Relaxed point defects in TiSnO4 (Cmmm)

Each is one defect in a periodic cell, named by the atoms that it adds and removes. Nearby atoms may have rearranged, and its site needn't be the most stable one. Unless it was free, the lattice is the bulk crystal's, which may come from another functional.

Ni in place of one Ti atom (NiO52Sn13Ti12, charge -2, atomic moments summing to 2 μB), relaxed in r2SCAN:
78
Lattice="-6.6187 6.6434 3.0713 3.3094 3.3217 9.214 3.3094 9.9651 0" pbc="T T T"
Sn 0.003 3.322 1.542
O 0.004 5.391 1.535
O -0.005 7.882 1.544
Sn 0.028 9.963 1.525
O 0 12.047 1.545
O -0.001 1.296 1.643
Ti 3.31 9.958 2.944
Ti -0.007 6.644 3.027
O 1.348 3.349 3.08
O -1.354 3.353 3.082
Ni -6.618 6.643 3.07
O -4.632 6.639 3.068
O -1.953 6.633 3.068
O 1.958 6.619 3.079
O -5.272 9.964 3.072
Ti -3.306 9.961 3.136
O -1.343 9.967 3.055
O 1.337 9.964 3.088
O -1.964 13.29 3.068
Ti -0.005 13.29 3.078
Sn -0.005 3.326 4.611
O -0.002 5.399 4.616
Sn -3.337 6.643 4.592
O -0.009 7.89 4.601
O -3.298 8.724 4.6
O 3.304 8.707 4.633
Sn -0.007 9.963 4.603
O -3.304 11.219 4.586
O 3.305 11.226 4.643
O 0.005 12.038 4.602
Sn -3.312 13.286 4.61
O 0.004 14.523 4.619
O -3.311 15.312 4.708
Ti 3.313 9.969 6.045
O 1.339 3.327 6.128
O -1.966 6.641 6.123
Ti -0.002 6.641 6.118
O 1.957 6.669 6.136
O -1.34 9.972 6.14
O 1.342 9.956 6.142
O -1.955 13.26 6.147
Ti -3.312 9.961 6.238
Ti 0.004 13.287 6.168
O 1.968 13.288 6.16
O -1.338 16.601 6.155
O 3.312 4.617 7.574
O -3.303 8.703 7.64
O -3.303 11.222 7.65
O -0.002 5.405 7.663
Sn 3.314 6.643 7.673
O -0.004 7.89 7.681
O 3.306 8.709 7.697
Sn 0.008 9.965 7.68
O 3.3 11.204 7.682
O 0.01 12.038 7.681
Sn -3.308 13.287 7.677
Sn 3.338 13.285 7.691
O 0.004 14.53 7.667
Sn 0.007 16.603 7.672
Ti 3.308 9.966 9.148
Ti 0.006 6.638 9.207
O 1.966 6.639 9.215
O -1.335 9.965 9.195
O 1.344 9.961 9.227
O 5.274 9.965 9.211
O -1.956 13.309 9.204
O 1.955 13.295 9.215
O 4.633 13.289 9.214
O -1.347 16.58 9.202
O 1.356 16.575 9.2
Ti -3.308 9.97 9.339
Ti 0.009 13.285 9.257
O 0.003 18.633 10.641
O 0.002 7.881 10.738
O 0.006 12.046 10.739
O -0.002 14.538 10.747
Sn -0.001 16.607 10.741
Sn -0.027 9.965 10.758

Ni in place of one Ti atom (NiO52Sn13Ti12, charge -4, atomic moments summing to 3.8 μB), loosely relaxed in r2SCAN:
78
Lattice="-6.6187 6.6434 3.0713 3.3094 3.3217 9.214 3.3094 9.9651 0" pbc="T T T"
Sn 0.003 3.313 1.54
O 0.005 5.366 1.523
O -0.004 7.905 1.534
Sn 0.029 9.966 1.524
O 0 12.029 1.546
O -0.002 1.288 1.646
Ti 3.309 9.955 2.975
O -1.35 3.341 3.08
O 1.348 3.338 3.079
Ni -6.618 6.643 3.07
O -4.64 6.646 3.073
O -1.961 6.638 3.07
Ti -0.012 6.64 3.077
O 1.96 6.622 3.082
O -5.278 9.955 3.066
Ti -3.303 9.965 3.053
O -1.343 9.97 3.054
O 1.341 9.963 3.086
O -1.97 13.299 3.074
Ti -0.003 13.292 3.076
Sn -0.008 3.311 4.61
O -0.005 5.366 4.617
Sn -3.336 6.651 4.595
O -0.01 7.916 4.603
O -3.302 8.722 4.617
O 3.308 8.708 4.63
Sn -0.009 9.967 4.597
O -3.308 11.221 4.606
O 3.305 11.215 4.639
O 0.003 12.022 4.603
Sn -3.312 13.28 4.615
O 0.005 14.55 4.618
O -3.308 15.31 4.717
O 1.343 3.316 6.124
Ti -0.007 6.635 6.129
O -1.971 6.653 6.124
O 1.959 6.667 6.133
O -1.339 9.973 6.143
O 1.341 9.955 6.139
Ti 3.31 9.96 6.109
Ti -3.308 9.969 6.174
O -1.959 13.262 6.151
Ti 0.008 13.294 6.154
O 1.972 13.275 6.158
O -1.342 16.612 6.158
O 3.309 4.618 7.566
O -3.303 8.713 7.645
O -0.003 5.378 7.665
Sn 3.313 6.649 7.664
O -0.001 7.907 7.68
O 3.309 8.708 7.678
Sn 0.01 9.962 7.685
O -3.306 11.221 7.653
O 3.303 11.206 7.666
O 0.012 12.013 7.679
Sn -3.308 13.286 7.679
Sn 3.338 13.277 7.687
O 0.007 14.563 7.665
Sn 0.009 16.618 7.672
Ti 0.005 6.637 9.207
O 1.973 6.629 9.209
O -1.339 9.966 9.198
O 1.344 9.959 9.229
Ti 3.304 9.963 9.23
O 5.277 9.974 9.217
O -1.957 13.306 9.201
Ti 0.014 13.289 9.206
O 1.964 13.291 9.214
O 4.64 13.283 9.211
O -1.345 16.591 9.204
O 1.35 16.588 9.204
Ti -3.308 9.973 9.308
O 0.004 18.64 10.637
O 0.002 7.899 10.739
O 0.006 12.023 10.749
Sn -0.002 16.615 10.745
Sn -0.028 9.962 10.761
O -0.003 14.563 10.759

Ni in place of one Ti atom (NiO128Sn32Ti31), loosely relaxed in r2SCAN:
192
Lattice="0 13.2868 0 0 6.6434 -12.2853 -13.2375 6.6434 0" pbc="T T T"
Ni 0 6.643 -12.279
O -5.273 9.969 -12.284
O -11.348 13.286 -12.283
O -8.636 13.286 -12.284
Ti -6.644 13.286 -12.283
O -4.674 13.287 -12.283
O -1.969 13.286 -12.283
Ti 0 13.286 -12.281
O -7.963 16.613 -12.284
O -5.274 16.603 -12.284
Ti -3.312 16.607 -12.283
O -1.353 16.602 -12.283
O -11.269 19.93 -12.284
O -8.564 19.93 -12.284
Ti -6.594 19.93 -12.284
O -4.602 19.93 -12.284
O -1.89 19.93 -12.284
O -11.887 23.245 -12.283
O -7.965 23.247 -12.283
Ti -9.928 23.251 -12.283
O 0 7.846 -10.784
O -3.305 8.719 -10.75
Sn 0.001 9.938 -10.764
O -6.635 12.042 -10.752
O 0.001 12.032 -10.752
Sn -3.32 13.286 -10.751
O -6.635 14.531 -10.752
O -0.001 14.54 -10.751
O -9.931 15.364 -10.75
Sn -0.001 16.635 -10.76
O -6.602 18.686 -10.753
O 0 18.727 -10.782
Sn -9.917 19.93 -10.751
O -6.602 21.174 -10.753
Sn -6.619 9.965 -10.75
O -9.933 11.21 -10.749
O -3.312 11.209 -10.748
Sn -9.982 13.287 -10.744
O -3.313 15.364 -10.746
Sn -6.619 16.608 -10.749
O -9.925 17.853 -10.748
O -3.306 17.852 -10.748
Sn -3.255 19.929 -10.745
O -9.925 22.007 -10.746
O -1.96 6.643 -9.189
Ti 0 6.644 -9.205
O -1.34 9.942 -9.224
Ti -9.928 9.968 -9.214
O -7.964 9.961 -9.214
O -5.273 9.968 -9.214
Ti -3.309 9.962 -9.216
O -11.277 13.287 -9.188
O -8.597 13.287 -9.223
Ti -6.637 13.287 -9.214
O -4.666 13.287 -9.214
O -1.966 13.286 -9.221
Ti 0 13.286 -9.223
O -11.896 16.585 -9.223
Ti -9.927 16.605 -9.215
O -7.964 16.612 -9.213
O -5.274 16.604 -9.212
Ti -3.311 16.611 -9.213
O -1.341 16.631 -9.218
O -11.272 19.93 -9.222
O -8.571 19.93 -9.215
Ti -6.6 19.93 -9.214
O -4.64 19.93 -9.224
O -11.898 23.274 -9.219
O 0 5.395 -7.674
Sn -3.316 6.643 -7.672
O -6.609 7.888 -7.678
O 0 7.891 -7.673
O -3.315 8.721 -7.675
Sn -6.618 9.965 -7.677
Sn 0 9.966 -7.679
O -9.922 11.21 -7.675
O -3.303 11.208 -7.681
O -6.628 12.042 -7.678
O 0 12.04 -7.683
Sn -9.921 13.287 -7.671
Sn -3.309 13.286 -7.685
O -6.629 14.531 -7.677
O 0 14.532 -7.683
O -9.922 15.364 -7.675
O -3.303 15.364 -7.68
Sn -6.619 16.608 -7.675
Sn 0 16.606 -7.673
O -9.935 17.852 -7.681
O -3.316 17.853 -7.674
O -6.609 18.685 -7.678
Sn -9.929 19.93 -7.686
O -9.934 22.008 -7.68
O -4.657 13.286 -6.15
Ti -6.618 6.643 -6.141
O -4.655 6.643 -6.132
O -1.965 6.643 -6.134
Ti 0 6.643 -6.133
O -11.889 9.964 -6.14
Ti -9.928 9.965 -6.141
O -7.964 9.965 -6.141
O -5.273 9.965 -6.141
Ti -3.308 9.965 -6.142
O -1.346 9.965 -6.141
O -11.272 13.287 -6.134
O -8.583 13.287 -6.131
Ti -6.62 13.286 -6.141
O -1.966 13.286 -6.146
Ti 0 13.287 -6.137
O -11.892 16.608 -6.141
Ti -9.93 16.609 -6.141
O -7.965 16.61 -6.14
O -5.273 16.607 -6.14
Ti -3.309 16.608 -6.14
O -1.348 16.609 -6.139
O -11.271 19.93 -6.145
O -8.581 19.929 -6.15
Sn 0 3.319 -4.608
O -3.305 4.565 -4.601
O 0 5.395 -4.599
Sn -3.31 6.643 -4.595
O -6.628 7.888 -4.604
O -0.001 7.891 -4.599
O -9.922 8.719 -4.608
O -3.303 8.721 -4.601
Sn -6.619 9.965 -4.606
Sn 0 9.967 -4.604
O -9.934 11.209 -4.602
O -3.315 11.21 -4.607
O -6.61 12.042 -4.604
O 0 12.044 -4.603
Sn -9.928 13.287 -4.595
Sn -3.317 13.286 -4.611
O -6.61 14.531 -4.604
O 0 14.529 -4.604
O -9.934 15.365 -4.601
O -3.314 15.363 -4.607
Sn -6.619 16.608 -4.605
O -9.924 17.853 -4.606
O -6.627 18.685 -4.604
Sn -9.921 19.93 -4.61
O -1.341 3.297 -3.065
O -8.596 6.643 -3.059
Ti -6.636 6.643 -3.067
O -4.665 6.644 -3.066
O -1.965 6.643 -3.06
Ti 0 6.643 -3.056
O -11.896 9.941 -3.066
Ti -9.926 9.961 -3.069
O -7.963 9.968 -3.069
O -5.274 9.961 -3.069
Ti -3.311 9.969 -3.068
O -1.342 9.988 -3.062
O -11.273 13.287 -3.06
O -8.572 13.287 -3.066
Ti -6.602 13.287 -3.068
O -4.642 13.287 -3.059
O -1.957 13.287 -3.095
Ti -0.001 13.285 -3.05
O -11.898 16.631 -3.061
Ti -9.928 16.612 -3.067
O -7.965 16.605 -3.068
O -5.273 16.612 -3.069
Ti -3.311 16.605 -3.069
O -11.281 19.93 -3.094
O 0 1.207 -1.496
Sn 0.001 3.299 -1.526
O -3.312 4.566 -1.537
O -6.636 5.399 -1.529
O 0.001 5.39 -1.533
Sn -9.981 6.644 -1.538
Sn -3.32 6.643 -1.53
O -6.635 7.887 -1.529
O -0.001 7.896 -1.532
O -9.931 8.72 -1.535
O -3.312 8.721 -1.536
Sn -6.619 9.965 -1.533
Sn -0.002 9.987 -1.52
O -9.925 11.209 -1.537
O -3.306 11.209 -1.533
O -6.602 12.042 -1.529
O 0 12.079 -1.496
Sn -9.918 13.287 -1.53
Sn -3.256 13.285 -1.539
O -6.602 14.531 -1.529
O -9.927 15.364 -1.535
O -3.305 15.363 -1.534
Sn -6.619 16.608 -1.533
O -9.934 17.854 -1.533
Ti -3.31 3.322 0
O -1.351 3.328 -0.003
O -11.884 9.971 -0.003
Ti -9.925 9.966 0.001

Ni in place of one Ti atom (NiO128Sn32Ti31, charge -1, atomic moments summing to 1 μB), loosely relaxed in r2SCAN:
192
Lattice="0 13.2868 0 0 6.6434 -12.2853 -13.2375 6.6434 0" pbc="T T T"
Ti -3.306 16.611 -12.282
O -1.35 16.604 -12.275
O -11.888 23.246 -12.275
Ti -9.932 23.255 -12.282
O 0 7.84 -10.789
O -3.314 8.724 -10.752
Sn 0.001 9.921 -10.767
Sn -6.618 9.964 -10.75
O -6.626 12.041 -10.752
O 0.001 12.023 -10.753
Sn -9.975 13.285 -10.758
Sn -3.317 13.284 -10.751
O -6.627 14.531 -10.751
O -9.923 15.367 -10.752
O -3.317 15.36 -10.75
Sn -6.619 16.607 -10.75
O -6.611 18.684 -10.752
Sn -9.92 19.927 -10.751
Sn -3.262 19.929 -10.759
O -6.611 21.174 -10.752
O -9.919 22.003 -10.75
O -9.931 11.204 -10.742
O -3.311 11.209 -10.75
O 0 14.517 -10.748
Sn 0 16.586 -10.74
O -3.307 17.847 -10.742
O -9.927 17.852 -10.75
O 0.001 18.623 -10.641
Ti 0 6.586 -9.281
O -1.966 6.653 -9.195
O -1.343 9.935 -9.225
O -7.961 9.96 -9.214
O -5.273 9.966 -9.215
Ti -3.306 9.959 -9.218
O -11.271 13.298 -9.194
O -8.592 13.286 -9.228
Ti -6.634 13.286 -9.217
O -4.662 13.285 -9.213
O -1.968 13.281 -9.218
Ti 0 13.261 -9.201
O -11.894 16.578 -9.225
Ti -9.93 16.602 -9.218
O -7.964 16.611 -9.215
O -5.277 16.602 -9.214
Ti -3.307 16.604 -9.213
O -1.354 16.571 -9.202
O -11.269 19.925 -9.218
O -8.575 19.927 -9.213
Ti -6.603 19.929 -9.217
O -4.645 19.93 -9.228
O -11.883 23.214 -9.203
Ti -9.93 23.247 -9.212
O 0 5.381 -7.667
Sn -3.311 6.643 -7.677
O -6.613 7.886 -7.68
O 0 7.884 -7.663
O -3.319 8.721 -7.677
Sn 0 9.946 -7.681
Sn -6.617 9.964 -7.678
O -9.922 11.208 -7.68
O -3.306 11.208 -7.683
O -6.625 12.042 -7.679
O 0 12.024 -7.682
Sn -9.926 13.287 -7.676
Sn -3.308 13.284 -7.68
O -6.626 14.53 -7.68
O 0 14.517 -7.679
O -9.918 15.365 -7.677
O -3.322 15.361 -7.673
Sn -6.62 16.607 -7.678
Sn 0 16.592 -7.674
O -9.932 17.851 -7.683
O -3.316 17.852 -7.68
O -6.611 18.685 -7.679
Sn -9.929 19.928 -7.68
O -9.915 22.004 -7.673
Ti 0 6.653 -6.183
Ti -6.619 6.643 -6.143
O -4.659 6.647 -6.141
O -1.971 6.644 -6.139
O -11.886 9.965 -6.143
Ti -9.927 9.965 -6.142
O -7.96 9.966 -6.143
O -5.272 9.964 -6.143
Ti -3.304 9.965 -6.143
O -1.349 9.965 -6.143
O -11.267 13.287 -6.139
O -8.578 13.29 -6.141
Ti -6.619 13.287 -6.143
O -4.659 13.284 -6.145
O -1.971 13.286 -6.146
Ti 0 13.278 -6.102
O -11.888 16.608 -6.143
Ti -9.933 16.609 -6.143
O -7.965 16.61 -6.142
O -5.277 16.607 -6.142
Ti -3.31 16.608 -6.143
O -1.352 16.609 -6.143
O -11.267 19.93 -6.146
O -8.578 19.926 -6.144
Sn 0 3.338 -4.611
O -3.323 4.57 -4.613
O 0 5.414 -4.606
Sn -3.309 6.646 -4.606
O -6.626 7.889 -4.606
O 0 7.906 -4.603
O -9.921 8.722 -4.606
O -3.306 8.722 -4.602
Sn -6.617 9.966 -4.607
Sn 0 9.984 -4.604
O -9.916 11.213 -4.612
O -3.32 11.209 -4.609
O -6.611 12.043 -4.606
O 0 12.047 -4.622
Sn -9.929 13.289 -4.605
Sn -3.311 13.287 -4.609
O -6.613 14.532 -4.606
O 0 14.549 -4.618
O -9.931 15.366 -4.602
O -3.316 15.365 -4.606
Sn -6.62 16.61 -4.607
O -9.919 17.852 -4.608
O -6.625 18.687 -4.605
Sn -9.927 19.93 -4.609
Ti -3.307 3.326 -3.073
O -1.354 3.359 -3.083
O -8.592 6.644 -3.057
Ti -6.634 6.645 -3.068
O -4.663 6.646 -3.072
O -1.968 6.649 -3.067
Ti 0 6.669 -3.085
O -11.883 10.002 -3.083
Ti -9.931 9.97 -3.073
O -7.961 9.971 -3.072
O -5.273 9.963 -3.07
Ti -3.307 9.971 -3.067
O -1.343 9.995 -3.061
O -11.269 13.293 -3.067
O -8.575 13.289 -3.072
Ti -6.603 13.288 -3.068
O -4.645 13.288 -3.057
O -1.966 13.276 -3.091
O -11.895 16.638 -3.06
Ti -9.931 16.615 -3.067
O -7.965 16.607 -3.07
O -5.277 16.614 -3.072
O -11.271 19.92 -3.091
Ti 0 13.344 -3.004
O 0 1.307 -1.644
Sn 0 3.345 -1.546
O -3.318 4.571 -1.535
O -6.626 5.399 -1.534
O 0 5.414 -1.538
Sn -9.976 6.645 -1.527
Sn -3.317 6.646 -1.534
O -6.626 7.889 -1.533
O -0.001 7.908 -1.533
O -9.93 8.726 -1.543
O -3.31 8.722 -1.536
Sn -6.618 9.966 -1.535
Sn 0 10.009 -1.518
O -9.92 11.214 -1.535
O -3.315 11.207 -1.533
O -6.611 12.043 -1.534
O 0 12.09 -1.496
Sn -9.921 13.29 -1.534
Sn -3.262 13.289 -1.527
O -6.612 14.533 -1.533
O -9.926 15.365 -1.535
O -3.307 15.37 -1.543
Sn -6.619 16.61 -1.535
O -9.924 17.85 -1.533
Ni 0 0 0
O -5.273 3.322 -0.001
Ti -3.306 3.319 -0.004
O -1.349 3.327 -0.01
O -11.307 6.644 0
O -8.605 6.643 0
Ti -6.64 6.643 0
O -4.667 6.644 0
O -1.969 6.643 0
Ti 0 6.643 0
O -11.887 9.969 -0.01
Ti -9.931 9.962 -0.003
O -7.964 9.967 -0.001
O -5.274 9.963 0.001
O -11.268 13.287 0
O -8.57 13.286 0
Ti -6.597 13.287 0
O -4.632 13.287 0
O -1.93 13.287 0
O -7.964 16.608 0.001
